Relaxed crystal structures

LiScC (P4/nmm), relaxed in r2SCAN:
{"group": "P4/nmm", "origin": 2, "cell": {"a": 3.401, "c": 5.916}, "sites": [["C", "2c", 0.25, 0.25, 0.2668], ["Sc", "2c", 0.25, 0.25, 0.6527], ["Li", "2a", 0.75, 0.25, 0]]}

PaON (P4/nmm), relaxed in r2SCAN:
{"group": "P4/nmm", "origin": 2, "cell": {"a": 3.733, "c": 5.648}, "sites": [["Pa", "2c", 0.25, 0.25, 0.226], ["O", "2c", 0.25, 0.25, 0.605], ["N", "2a", 0.75, 0.25, 0]]}

PaPO (P4/nmm), relaxed in r2SCAN:
{"group": "P4/nmm", "origin": 2, "cell": {"a": 3.813, "c": 6.717}, "sites": [["Pa", "2c", 0.25, 0.25, 0.2045], ["P", "2c", 0.25, 0.25, 0.6319], ["O", "2a", 0.75, 0.25, 0]]}
